Relaxed structures from a DFT study of these cases:
- a 2-atom Ni cluster on Ti(0001)
- a single Ni adatom on Ti(0001)
- a 3-atom Ni cluster on Ti(0001)
- a 4-atom Ni cluster on Ti(0001)
- a 5-atom Ni cluster on Ti(0001)
- a 6-atom Ni cluster on Ti(0001)

They can include metastable forms and reference structures, such as a clean host or a free molecule. Learned potentials proposed many of the starting structures, and made any amorphous part.

A slab (NiTi64, net moment 14.3 μB), relaxed in PBEsol with the first 32 atoms held:
65
Lattice="11.6044 0 0 5.8022 10.0497 0 0 0 25.1666" pbc="T T F"
Ti 0 0 1.982
Ti 2.901 0 1.982
Ti 5.802 0 1.982
Ti 8.703 0 1.982
Ti 1.45 2.512 1.982
Ti 4.352 2.512 1.982
Ti 7.253 2.512 1.982
Ti 10.154 2.512 1.982
Ti 2.901 5.025 1.982
Ti 5.802 5.025 1.982
Ti 8.703 5.025 1.982
Ti 11.604 5.025 1.982
Ti 4.352 7.537 1.982
Ti 7.253 7.537 1.982
Ti 10.154 7.537 1.982
Ti 13.055 7.537 1.982
Ti 2.901 1.675 4.273
Ti 5.802 1.675 4.273
Ti 8.703 1.675 4.273
Ti 11.604 1.675 4.273
Ti 4.352 4.187 4.273
Ti 7.253 4.187 4.273
Ti 10.154 4.187 4.273
Ti 13.055 4.187 4.273
Ti 5.802 6.7 4.273
Ti 8.703 6.7 4.273
Ti 11.604 6.7 4.273
Ti 14.506 6.7 4.273
Ti 7.253 9.212 4.273
Ti 10.154 9.212 4.273
Ti 13.055 9.212 4.273
Ti 15.956 9.212 4.273
Ti 2.846 0.034 6.638
Ti 5.864 0.03 6.638
Ti 4.353 2.433 6.643
Ti 10.157 2.513 6.64
Ti 5.827 5.011 6.6
Ti 14.487 5.015 6.604
Ti 10.16 7.47 6.638
Ti 7.324 7.578 6.642
Ti 12.994 7.574 6.647
Ti 15.956 7.56 6.604
Ti 1.476 2.549 6.691
Ti 7.237 2.548 6.691
Ti 8.665 5.024 6.691
Ti 11.65 5.02 6.694
Ti 5.783 10.01 6.692
Ti 14.535 10.015 6.695
Ti 4.354 4.19 8.739
Ti 5.801 6.696 8.738
Ti 14.516 6.693 8.749
Ti 10.156 9.21 8.695
Ti 2.9 1.655 8.835
Ti 5.808 1.656 8.832
Ti 8.717 1.682 8.785
Ti 11.595 1.679 8.781
Ti 10.154 4.172 8.785
Ti 8.723 6.704 8.832
Ti 11.592 6.702 8.834
Ti 7.269 9.223 8.835
Ti 13.047 9.221 8.834
Ti 7.197 4.219 8.877
Ti 13.11 4.215 8.876
Ti 15.959 9.148 8.879
Ni 4.37 5.854 10.403

A slab (NiTi64, net moment 14.3 μB), relaxed in PBEsol with the first 32 atoms held:
65
Lattice="11.6044 0 0 5.8022 10.0497 0 0 0 25.1666" pbc="T T F"
Ti 0 0 1.982
Ti 2.901 0 1.982
Ti 5.802 0 1.982
Ti 8.703 0 1.982
Ti 1.45 2.512 1.982
Ti 4.352 2.512 1.982
Ti 7.253 2.512 1.982
Ti 10.154 2.512 1.982
Ti 2.901 5.025 1.982
Ti 5.802 5.025 1.982
Ti 8.703 5.025 1.982
Ti 11.604 5.025 1.982
Ti 4.352 7.537 1.982
Ti 7.253 7.537 1.982
Ti 10.154 7.537 1.982
Ti 13.055 7.537 1.982
Ti 2.901 1.675 4.273
Ti 5.802 1.675 4.273
Ti 8.703 1.675 4.273
Ti 11.604 1.675 4.273
Ti 4.352 4.187 4.273
Ti 7.253 4.187 4.273
Ti 10.154 4.187 4.273
Ti 13.055 4.187 4.273
Ti 5.802 6.7 4.273
Ti 8.703 6.7 4.273
Ti 11.604 6.7 4.273
Ti 14.506 6.7 4.273
Ti 7.253 9.212 4.273
Ti 10.154 9.212 4.273
Ti 13.055 9.212 4.273
Ti 15.956 9.212 4.273
Ti 0.04 0.024 6.612
Ti 4.335 2.453 6.639
Ti 10.192 2.538 6.61
Ti 7.178 2.574 6.634
Ti 14.443 5.043 6.639
Ti 5.862 5.062 6.636
Ti 4.367 7.444 6.636
Ti 10.161 7.545 6.642
Ti 14.488 10.041 6.589
Ti 1.483 2.532 6.666
Ti 8.713 4.98 6.682
Ti 11.592 5.033 6.675
Ti 7.216 7.579 6.688
Ti 13.086 7.601 6.7
Ti 8.704 10.038 6.677
Ti 11.674 10.045 6.7
Ti 8.69 1.688 8.711
Ti 4.354 4.191 8.698
Ti 15.96 9.198 8.712
Ti 2.899 1.664 8.825
Ti 5.78 1.691 8.826
Ti 11.557 1.651 8.814
Ti 7.232 4.212 8.846
Ti 10.163 4.157 8.846
Ti 13.042 4.195 8.824
Ti 5.81 6.674 8.848
Ti 8.717 6.71 8.77
Ti 11.611 6.728 8.79
Ti 14.507 6.676 8.826
Ti 10.18 9.207 8.792
Ti 7.229 9.243 8.852
Ti 13.156 9.272 8.912
Ni 9.982 0.741 10.402

A slab (NiTi64, net moment 2.1 μB), relaxed in r2SCAN+rVV10 with the first 32 atoms held:
65
Lattice="11.712 0 0 5.856 10.1429 0 0 0 25.4" pbc="T T F"
Ti 0 0 2
Ti 2.928 0 2
Ti 5.856 0 2
Ti 8.784 0 2
Ti 1.464 2.535 2
Ti 4.392 2.535 2
Ti 7.32 2.535 2
Ti 10.248 2.535 2
Ti 2.928 5.072 2
Ti 5.856 5.072 2
Ti 8.784 5.072 2
Ti 11.712 5.072 2
Ti 4.392 7.607 2
Ti 7.32 7.607 2
Ti 10.248 7.607 2
Ti 13.176 7.607 2
Ti 2.928 1.691 4.313
Ti 5.856 1.691 4.313
Ti 8.784 1.691 4.313
Ti 11.712 1.691 4.313
Ti 4.392 4.226 4.313
Ti 7.32 4.226 4.313
Ti 10.248 4.226 4.313
Ti 13.176 4.226 4.313
Ti 5.856 6.762 4.313
Ti 8.784 6.762 4.313
Ti 11.712 6.762 4.313
Ti 14.64 6.762 4.313
Ti 7.32 9.297 4.313
Ti 10.248 9.297 4.313
Ti 13.176 9.297 4.313
Ti 16.104 9.297 4.313
Ti 5.838 5.056 6.735
Ti 14.626 5.056 6.739
Ti 16.087 7.587 6.737
Ti 4.378 2.498 6.768
Ti 7.301 2.525 6.789
Ti 10.236 2.521 6.763
Ti 13.168 2.524 6.791
Ti 8.761 5.053 6.79
Ti 11.703 5.052 6.791
Ti 7.325 7.602 6.766
Ti 10.233 7.583 6.786
Ti 13.144 7.599 6.769
Ti 8.764 10.129 6.787
Ti 11.704 10.131 6.783
Ti 14.631 10.119 6.79
Ti 17.55 10.116 6.791
Ti 4.378 4.227 8.94
Ti 5.828 6.739 8.937
Ti 14.641 6.738 8.943
Ti 2.919 1.68 8.989
Ti 5.836 1.678 8.987
Ti 8.771 1.677 8.97
Ti 11.695 1.676 8.97
Ti 7.264 4.233 8.999
Ti 10.231 4.208 8.973
Ti 13.199 4.232 8.999
Ti 8.763 6.749 8.987
Ti 11.705 6.748 8.987
Ti 16.089 9.237 9
Ti 7.305 9.274 8.988
Ti 10.235 9.283 8.977
Ti 13.162 9.274 8.986
Ni 4.385 5.902 10.605

A slab (NiTi64, net moment 6.1 μB), relaxed in RPBE with the first 32 atoms held:
65
Lattice="11.8676 0 0 5.9338 10.2777 0 0 0 25.7376" pbc="T T F"
Ti 0 0 2.027
Ti 2.967 0 2.027
Ti 5.934 0 2.027
Ti 8.9 0 2.027
Ti 1.483 2.569 2.027
Ti 4.451 2.569 2.027
Ti 7.418 2.569 2.027
Ti 10.384 2.569 2.027
Ti 2.967 5.139 2.027
Ti 5.934 5.139 2.027
Ti 8.9 5.139 2.027
Ti 11.867 5.139 2.027
Ti 4.451 7.708 2.027
Ti 7.418 7.708 2.027
Ti 10.384 7.708 2.027
Ti 13.351 7.708 2.027
Ti 2.967 1.713 4.37
Ti 5.934 1.713 4.37
Ti 8.9 1.713 4.37
Ti 11.867 1.713 4.37
Ti 4.451 4.282 4.37
Ti 7.418 4.282 4.37
Ti 10.384 4.282 4.37
Ti 13.351 4.282 4.37
Ti 5.934 6.852 4.37
Ti 8.9 6.852 4.37
Ti 11.867 6.852 4.37
Ti 14.835 6.852 4.37
Ti 7.418 9.421 4.37
Ti 10.384 9.421 4.37
Ti 13.351 9.421 4.37
Ti 16.318 9.421 4.37
Ti 2.944 0.011 6.828
Ti 5.953 0.015 6.828
Ti 4.447 2.536 6.804
Ti 7.404 2.589 6.842
Ti 10.378 2.57 6.814
Ti 13.352 2.584 6.839
Ti 5.934 5.135 6.781
Ti 8.876 5.135 6.842
Ti 11.879 5.139 6.839
Ti 14.816 5.133 6.775
Ti 7.441 7.723 6.803
Ti 10.38 7.682 6.826
Ti 13.314 7.727 6.803
Ti 16.309 7.721 6.777
Ti 14.838 10.264 6.841
Ti 17.786 10.264 6.839
Ti 2.965 1.717 9.034
Ti 5.923 1.718 9.035
Ti 8.903 1.721 9.016
Ti 11.852 1.718 9.016
Ti 4.441 4.3 8.995
Ti 10.377 4.273 9.016
Ti 5.912 6.846 8.995
Ti 14.842 6.844 8.992
Ti 8.889 6.855 9.033
Ti 11.866 6.855 9.035
Ti 7.41 9.417 9.033
Ti 10.38 9.422 9.001
Ti 13.346 9.417 9.036
Ti 7.366 4.31 9.057
Ti 13.385 4.308 9.051
Ti 16.311 9.375 9.053
Ni 4.443 5.998 10.714

A slab (Ni2Ti64, net moment 13.3 μB), relaxed in PBEsol with the first 32 atoms held:
66
Lattice="11.6044 0 0 5.8022 10.0497 0 0 0 25.1666" pbc="T T F"
Ti 0 0 1.982
Ti 2.901 0 1.982
Ti 5.802 0 1.982
Ti 8.703 0 1.982
Ti 1.45 2.512 1.982
Ti 4.352 2.512 1.982
Ti 7.253 2.512 1.982
Ti 10.154 2.512 1.982
Ti 2.901 5.025 1.982
Ti 5.802 5.025 1.982
Ti 8.703 5.025 1.982
Ti 11.604 5.025 1.982
Ti 4.352 7.537 1.982
Ti 7.253 7.537 1.982
Ti 10.154 7.537 1.982
Ti 13.055 7.537 1.982
Ti 2.901 1.675 4.273
Ti 5.802 1.675 4.273
Ti 8.703 1.675 4.273
Ti 11.604 1.675 4.273
Ti 4.352 4.187 4.273
Ti 7.253 4.187 4.273
Ti 10.154 4.187 4.273
Ti 13.055 4.187 4.273
Ti 5.802 6.7 4.273
Ti 8.703 6.7 4.273
Ti 11.604 6.7 4.273
Ti 14.506 6.7 4.273
Ti 7.253 9.212 4.273
Ti 10.154 9.212 4.273
Ti 13.055 9.212 4.273
Ti 15.956 9.212 4.273
Ti 1.549 2.547 6.634
Ti 7.161 2.544 6.558
Ti 10.174 2.566 6.558
Ti 14.446 5.038 6.634
Ti 5.762 5.114 6.627
Ti 14.522 9.916 6.591
Ti 17.361 10.014 6.635
Ti 2.851 0.028 6.679
Ti 5.865 0.085 6.729
Ti 4.393 2.462 6.673
Ti 8.782 5.015 6.662
Ti 11.578 4.962 6.733
Ti 4.385 7.548 6.67
Ti 7.27 7.492 6.696
Ti 10.139 7.547 6.653
Ti 12.978 7.54 6.65
Ti 8.667 1.625 8.613
Ti 11.64 1.694 8.703
Ti 7.219 4.227 8.732
Ti 2.967 1.679 8.843
Ti 4.32 4.199 8.752
Ti 8.735 6.679 8.839
Ti 11.555 6.675 8.813
Ti 14.484 6.725 8.755
Ti 7.232 9.211 8.823
Ti 10.164 9.222 8.773
Ti 13.078 9.174 8.846
Ti 5.889 1.788 8.938
Ti 13.084 4.172 8.857
Ti 5.792 6.739 8.861
Ti 15.967 9.27 8.904
Ti 10.059 4.025 8.967
Ni 10.132 1.274 10.39
Ni 8.267 2.985 10.424

A slab (Ni2Ti64, net moment 13.3 μB), relaxed in PBEsol with the first 32 atoms held:
66
Lattice="11.6044 0 0 5.8022 10.0497 0 0 0 25.1666" pbc="T T F"
Ti 0 0 1.982
Ti 2.901 0 1.982
Ti 5.802 0 1.982
Ti 8.703 0 1.982
Ti 1.45 2.512 1.982
Ti 4.352 2.512 1.982
Ti 7.253 2.512 1.982
Ti 10.154 2.512 1.982
Ti 2.901 5.025 1.982
Ti 5.802 5.025 1.982
Ti 8.703 5.025 1.982
Ti 11.604 5.025 1.982
Ti 4.352 7.537 1.982
Ti 7.253 7.537 1.982
Ti 10.154 7.537 1.982
Ti 13.055 7.537 1.982
Ti 2.901 1.675 4.273
Ti 5.802 1.675 4.273
Ti 8.703 1.675 4.273
Ti 11.604 1.675 4.273
Ti 4.352 4.187 4.273
Ti 7.253 4.187 4.273
Ti 10.154 4.187 4.273
Ti 13.055 4.187 4.273
Ti 5.802 6.7 4.273
Ti 8.703 6.7 4.273
Ti 11.604 6.7 4.273
Ti 14.506 6.7 4.273
Ti 7.253 9.212 4.273
Ti 10.154 9.212 4.273
Ti 13.055 9.212 4.273
Ti 15.956 9.212 4.273
Ti 0.099 0.043 6.55
Ti 5.701 0.03 6.636
Ti 8.672 0.056 6.554
Ti 4.413 2.526 6.634
Ti 13.094 2.609 6.626
Ti 4.335 7.389 6.583
Ti 13.104 7.507 6.637
Ti 7.29 2.45 6.741
Ti 10.075 2.497 6.665
Ti 5.885 5.022 6.65
Ti 8.714 5.039 6.65
Ti 11.59 4.981 6.693
Ti 14.468 5.035 6.67
Ti 7.181 7.631 6.734
Ti 10.201 7.564 6.678
Ti 8.662 9.996 6.676
Ti 15.998 9.152 8.582
Ti 2.932 1.69 8.75
Ti 11.644 1.722 8.733
Ti 13.018 9.234 8.708
Ti 4.371 4.217 8.752
Ti 7.306 4.16 8.817
Ti 10.119 4.17 8.828
Ti 5.777 6.657 8.848
Ti 8.688 6.713 8.771
Ti 11.623 6.701 8.818
Ti 10.084 9.215 8.845
Ti 5.778 1.659 8.852
Ti 13.064 4.232 8.865
Ti 14.493 6.761 8.908
Ti 7.152 9.336 8.948
Ti 8.815 1.492 8.983
Ni 10.662 0.405 10.41
Ni 14.558 8.847 10.381

A slab (Ni2Ti64, net moment 5.3 μB), relaxed in r2SCAN+rVV10 with the first 32 atoms held:
66
Lattice="11.712 0 0 5.856 10.1429 0 0 0 25.4" pbc="T T F"
Ti 0 0 2
Ti 2.928 0 2
Ti 5.856 0 2
Ti 8.784 0 2
Ti 1.464 2.535 2
Ti 4.392 2.535 2
Ti 7.32 2.535 2
Ti 10.248 2.535 2
Ti 2.928 5.072 2
Ti 5.856 5.072 2
Ti 8.784 5.072 2
Ti 11.712 5.072 2
Ti 4.392 7.607 2
Ti 7.32 7.607 2
Ti 10.248 7.607 2
Ti 13.176 7.607 2
Ti 2.928 1.691 4.313
Ti 5.856 1.691 4.313
Ti 8.784 1.691 4.313
Ti 11.712 1.691 4.313
Ti 4.392 4.226 4.313
Ti 7.32 4.226 4.313
Ti 10.248 4.226 4.313
Ti 13.176 4.226 4.313
Ti 5.856 6.762 4.313
Ti 8.784 6.762 4.313
Ti 11.712 6.762 4.313
Ti 14.64 6.762 4.313
Ti 7.32 9.297 4.313
Ti 10.248 9.297 4.313
Ti 13.176 9.297 4.313
Ti 16.104 9.297 4.313
Ti 0.089 0.054 6.658
Ti 8.715 0.05 6.666
Ti 4.37 7.478 6.683
Ti 7.386 2.514 6.835
Ti 10.186 2.485 6.789
Ti 4.419 2.55 6.792
Ti 13.191 2.59 6.752
Ti 11.703 5.041 6.786
Ti 5.912 5.061 6.8
Ti 8.775 5.108 6.769
Ti 14.623 5.085 6.804
Ti 10.263 7.621 6.78
Ti 13.224 7.593 6.751
Ti 7.263 7.685 6.811
Ti 8.767 10.118 6.803
Ti 11.656 10.133 6.759
Ti 16.142 9.256 8.679
Ti 11.736 1.724 8.921
Ti 13.172 9.299 8.908
Ti 2.921 1.702 8.957
Ti 5.894 1.669 8.983
Ti 7.367 4.18 8.996
Ti 10.214 4.195 8.958
Ti 4.407 4.269 8.976
Ti 13.185 4.257 8.993
Ti 5.832 6.784 9.01
Ti 8.75 6.798 8.956
Ti 11.724 6.776 8.955
Ti 10.22 9.301 8.993
Ti 14.637 6.835 9.056
Ti 7.223 9.389 9.085
Ti 8.89 1.489 9.163
Ni 10.934 0.246 10.548
Ni 14.799 8.983 10.53

A slab (Ni2Ti64, net moment 7.3 μB), relaxed in RPBE with the first 32 atoms held:
66
Lattice="11.8676 0 0 5.9338 10.2777 0 0 0 25.7376" pbc="T T F"
Ti 0 0 2.027
Ti 2.967 0 2.027
Ti 5.934 0 2.027
Ti 8.9 0 2.027
Ti 1.483 2.569 2.027
Ti 4.451 2.569 2.027
Ti 7.418 2.569 2.027
Ti 10.384 2.569 2.027
Ti 2.967 5.139 2.027
Ti 5.934 5.139 2.027
Ti 8.9 5.139 2.027
Ti 11.867 5.139 2.027
Ti 4.451 7.708 2.027
Ti 7.418 7.708 2.027
Ti 10.384 7.708 2.027
Ti 13.351 7.708 2.027
Ti 2.967 1.713 4.37
Ti 5.934 1.713 4.37
Ti 8.9 1.713 4.37
Ti 11.867 1.713 4.37
Ti 4.451 4.282 4.37
Ti 7.418 4.282 4.37
Ti 10.384 4.282 4.37
Ti 13.351 4.282 4.37
Ti 5.934 6.852 4.37
Ti 8.9 6.852 4.37
Ti 11.867 6.852 4.37
Ti 14.835 6.852 4.37
Ti 7.418 9.421 4.37
Ti 10.384 9.421 4.37
Ti 13.351 9.421 4.37
Ti 16.318 9.421 4.37
Ti 0.084 0.031 6.721
Ti 8.872 0.056 6.731
Ti 4.428 7.587 6.747
Ti 5.863 0.016 6.799
Ti 10.318 2.546 6.829
Ti 4.49 2.572 6.832
Ti 13.387 2.636 6.793
Ti 5.992 5.131 6.836
Ti 11.862 5.106 6.844
Ti 8.899 5.159 6.823
Ti 14.814 5.156 6.84
Ti 10.415 7.726 6.829
Ti 13.396 7.68 6.801
Ti 7.47 2.521 6.889
Ti 7.364 7.79 6.883
Ti 8.867 10.246 6.853
Ti 16.352 9.373 8.823
Ti 13.342 9.436 8.944
Ti 2.979 1.728 9.008
Ti 11.902 1.745 8.957
Ti 7.465 4.246 9.041
Ti 4.463 4.304 9.006
Ti 10.358 4.265 9.026
Ti 5.904 6.84 9.049
Ti 8.89 6.873 9.004
Ti 11.877 6.862 9.023
Ti 10.347 9.418 9.041
Ti 5.944 1.695 9.055
Ti 13.361 4.312 9.052
Ti 14.829 6.917 9.116
Ti 7.319 9.531 9.14
Ti 9.014 1.544 9.197
Ni 10.957 0.4 10.691
Ni 14.901 9.001 10.669

A slab (Ni3Ti64, net moment 12.4 μB), relaxed in PBEsol with the first 32 atoms held:
67
Lattice="11.6044 0 0 5.8022 10.0497 0 0 0 25.1666" pbc="T T F"
Ti 0 0 1.982
Ti 2.901 0 1.982
Ti 5.802 0 1.982
Ti 8.703 0 1.982
Ti 1.45 2.512 1.982
Ti 4.352 2.512 1.982
Ti 7.253 2.512 1.982
Ti 10.154 2.512 1.982
Ti 2.901 5.025 1.982
Ti 5.802 5.025 1.982
Ti 8.703 5.025 1.982
Ti 11.604 5.025 1.982
Ti 4.352 7.537 1.982
Ti 7.253 7.537 1.982
Ti 10.154 7.537 1.982
Ti 13.055 7.537 1.982
Ti 2.901 1.675 4.273
Ti 5.802 1.675 4.273
Ti 8.703 1.675 4.273
Ti 11.604 1.675 4.273
Ti 4.352 4.187 4.273
Ti 7.253 4.187 4.273
Ti 10.154 4.187 4.273
Ti 13.055 4.187 4.273
Ti 5.802 6.7 4.273
Ti 8.703 6.7 4.273
Ti 11.604 6.7 4.273
Ti 14.506 6.7 4.273
Ti 7.253 9.212 4.273
Ti 10.154 9.212 4.273
Ti 13.055 9.212 4.273
Ti 15.956 9.212 4.273
Ti 1.557 2.532 6.529
Ti 4.325 2.418 6.642
Ti 10.135 2.584 6.563
Ti 11.474 5.039 6.64
Ti 5.918 5.069 6.625
Ti 14.519 5.112 6.561
Ti 7.308 7.566 6.646
Ti 10.173 7.59 6.641
Ti 5.783 9.896 6.582
Ti 14.555 10.029 6.639
Ti 5.862 0.019 6.689
Ti 2.817 0.073 6.749
Ti 7.136 2.555 6.662
Ti 8.739 4.948 6.72
Ti 13.087 7.474 6.74
Ti 15.905 7.506 6.714
Ti 11.645 1.612 8.567
Ti 8.671 1.691 8.723
Ti 4.386 4.207 8.673
Ti 13.033 4.258 8.675
Ti 5.846 6.74 8.801
Ti 8.749 6.675 8.772
Ti 11.539 6.705 8.828
Ti 13.092 9.216 8.833
Ti 10.147 9.253 8.793
Ti 5.731 1.68 8.873
Ti 7.267 4.186 8.878
Ti 14.535 6.588 8.946
Ti 7.201 9.188 8.873
Ti 15.934 9.26 8.899
Ti 2.831 1.848 8.98
Ti 10.225 4.003 9.008
Ni 10.253 1.318 10.376
Ni 12.239 2.833 10.411
Ni 2.869 3.922 10.435

A slab (Ni3Ti64, net moment 13.1 μB), relaxed in PBEsol with the first 32 atoms held:
67
Lattice="11.6044 0 0 5.8022 10.0497 0 0 0 25.1666" pbc="T T F"
Ti 0 0 1.982
Ti 2.901 0 1.982
Ti 5.802 0 1.982
Ti 8.703 0 1.982
Ti 1.45 2.512 1.982
Ti 4.352 2.512 1.982
Ti 7.253 2.512 1.982
Ti 10.154 2.512 1.982
Ti 2.901 5.025 1.982
Ti 5.802 5.025 1.982
Ti 8.703 5.025 1.982
Ti 11.604 5.025 1.982
Ti 4.352 7.537 1.982
Ti 7.253 7.537 1.982
Ti 10.154 7.537 1.982
Ti 13.055 7.537 1.982
Ti 2.901 1.675 4.273
Ti 5.802 1.675 4.273
Ti 8.703 1.675 4.273
Ti 11.604 1.675 4.273
Ti 4.352 4.187 4.273
Ti 7.253 4.187 4.273
Ti 10.154 4.187 4.273
Ti 13.055 4.187 4.273
Ti 5.802 6.7 4.273
Ti 8.703 6.7 4.273
Ti 11.604 6.7 4.273
Ti 14.506 6.7 4.273
Ti 7.253 9.212 4.273
Ti 10.154 9.212 4.273
Ti 13.055 9.212 4.273
Ti 15.956 9.212 4.273
Ti 0.11 0.02 6.538
Ti 8.636 0.085 6.538
Ti 4.316 7.437 6.538
Ti 5.697 0.006 6.629
Ti 4.355 2.516 6.633
Ti 1.509 2.606 6.629
Ti 5.857 4.934 6.629
Ti 7.291 2.468 6.717
Ti 10.068 2.478 6.67
Ti 11.588 4.978 6.687
Ti 8.676 5.068 6.687
Ti 14.53 5.081 6.716
Ti 10.208 7.546 6.686
Ti 13.132 7.481 6.67
Ti 7.268 7.633 6.671
Ti 8.648 10.043 6.715
Ti 15.961 9.216 8.555
Ti 11.656 1.733 8.711
Ti 5.831 6.636 8.712
Ti 12.988 9.23 8.71
Ti 2.913 1.71 8.812
Ti 5.775 1.668 8.814
Ti 7.313 4.131 8.847
Ti 4.381 4.17 8.812
Ti 10.136 4.164 8.829
Ti 13.085 4.27 8.848
Ti 8.698 6.736 8.83
Ti 11.643 6.696 8.829
Ti 10.078 9.197 8.846
Ti 8.776 1.546 8.989
Ti 14.592 6.829 8.988
Ti 7.108 9.224 8.989
Ni 10.73 0.476 10.418
Ni 5.201 8.067 10.418
Ni 14.539 9.06 10.417

A slab (Ni3Ti64, net moment 7.3 μB), relaxed in r2SCAN+rVV10 with the first 32 atoms held:
67
Lattice="11.712 0 0 5.856 10.1429 0 0 0 25.4" pbc="T T F"
Ti 0 0 2
Ti 2.928 0 2
Ti 5.856 0 2
Ti 8.784 0 2
Ti 1.464 2.535 2
Ti 4.392 2.535 2
Ti 7.32 2.535 2
Ti 10.248 2.535 2
Ti 2.928 5.072 2
Ti 5.856 5.072 2
Ti 8.784 5.072 2
Ti 11.712 5.072 2
Ti 4.392 7.607 2
Ti 7.32 7.607 2
Ti 10.248 7.607 2
Ti 13.176 7.607 2
Ti 2.928 1.691 4.313
Ti 5.856 1.691 4.313
Ti 8.784 1.691 4.313
Ti 11.712 1.691 4.313
Ti 4.392 4.226 4.313
Ti 7.32 4.226 4.313
Ti 10.248 4.226 4.313
Ti 13.176 4.226 4.313
Ti 5.856 6.762 4.313
Ti 8.784 6.762 4.313
Ti 11.712 6.762 4.313
Ti 14.64 6.762 4.313
Ti 7.32 9.297 4.313
Ti 10.248 9.297 4.313
Ti 13.176 9.297 4.313
Ti 16.104 9.297 4.313
Ti 1.564 2.55 6.635
Ti 10.2 2.59 6.671
Ti 2.963 5.133 6.681
Ti 11.6 5.051 6.741
Ti 5.822 10.019 6.69
Ti 2.873 0.087 6.834
Ti 4.364 2.486 6.78
Ti 7.246 2.545 6.77
Ti 8.83 5.038 6.837
Ti 5.918 5.097 6.753
Ti 13.183 7.538 6.815
Ti 7.37 7.617 6.803
Ti 16.062 7.612 6.829
Ti 10.244 7.65 6.772
Ti 11.744 10.14 6.787
Ti 14.674 10.127 6.754
Ti 11.765 1.669 8.684
Ti 13.168 4.294 8.802
Ti 8.786 1.694 8.899
Ti 4.404 4.247 8.882
Ti 5.813 1.688 8.996
Ti 7.341 4.212 8.992
Ti 8.828 6.729 8.987
Ti 11.659 6.719 8.973
Ti 5.864 6.79 8.968
Ti 7.29 9.347 9.017
Ti 10.207 9.346 8.958
Ti 13.201 9.276 8.963
Ti 2.852 1.862 9.145
Ti 14.658 6.684 9.064
Ti 16.094 9.368 9.058
Ti 10.329 4.029 9.162
Ni 10.43 1.421 10.527
Ni 12.395 2.861 10.56
Ni 2.838 4.002 10.619

A slab (Ni3Ti64, net moment 9.4 μB), relaxed in RPBE with the first 32 atoms held:
67
Lattice="11.8676 0 0 5.9338 10.2777 0 0 0 25.7376" pbc="T T F"
Ti 0 0 2.027
Ti 2.967 0 2.027
Ti 5.934 0 2.027
Ti 8.9 0 2.027
Ti 1.483 2.569 2.027
Ti 4.451 2.569 2.027
Ti 7.418 2.569 2.027
Ti 10.384 2.569 2.027
Ti 2.967 5.139 2.027
Ti 5.934 5.139 2.027
Ti 8.9 5.139 2.027
Ti 11.867 5.139 2.027
Ti 4.451 7.708 2.027
Ti 7.418 7.708 2.027
Ti 10.384 7.708 2.027
Ti 13.351 7.708 2.027
Ti 2.967 1.713 4.37
Ti 5.934 1.713 4.37
Ti 8.9 1.713 4.37
Ti 11.867 1.713 4.37
Ti 4.451 4.282 4.37
Ti 7.418 4.282 4.37
Ti 10.384 4.282 4.37
Ti 13.351 4.282 4.37
Ti 5.934 6.852 4.37
Ti 8.9 6.852 4.37
Ti 11.867 6.852 4.37
Ti 14.835 6.852 4.37
Ti 7.418 9.421 4.37
Ti 10.384 9.421 4.37
Ti 13.351 9.421 4.37
Ti 16.318 9.421 4.37
Ti 1.584 2.576 6.702
Ti 10.369 2.631 6.729
Ti 14.867 5.214 6.724
Ti 5.906 10.147 6.745
Ti 4.421 2.49 6.817
Ti 7.333 2.603 6.815
Ti 11.742 5.14 6.788
Ti 6.027 5.165 6.79
Ti 7.459 7.721 6.829
Ti 10.387 7.749 6.823
Ti 11.913 10.271 6.835
Ti 14.874 10.253 6.801
Ti 2.901 0.086 6.907
Ti 8.939 5.075 6.89
Ti 13.378 7.632 6.89
Ti 16.271 7.701 6.877
Ti 11.916 1.662 8.808
Ti 8.893 1.721 8.942
Ti 4.479 4.3 8.913
Ti 13.334 4.351 8.873
Ti 5.891 1.699 9.043
Ti 8.939 6.822 9.014
Ti 11.812 6.83 9.034
Ti 5.955 6.868 9.016
Ti 13.377 9.411 9.027
Ti 10.37 9.466 9.015
Ti 7.423 4.269 9.067
Ti 14.862 6.738 9.143
Ti 7.374 9.415 9.06
Ti 16.301 9.478 9.112
Ti 2.891 1.9 9.21
Ti 10.464 4.099 9.197
Ni 10.486 1.356 10.658
Ni 12.511 2.952 10.689
Ni 2.906 4.118 10.708
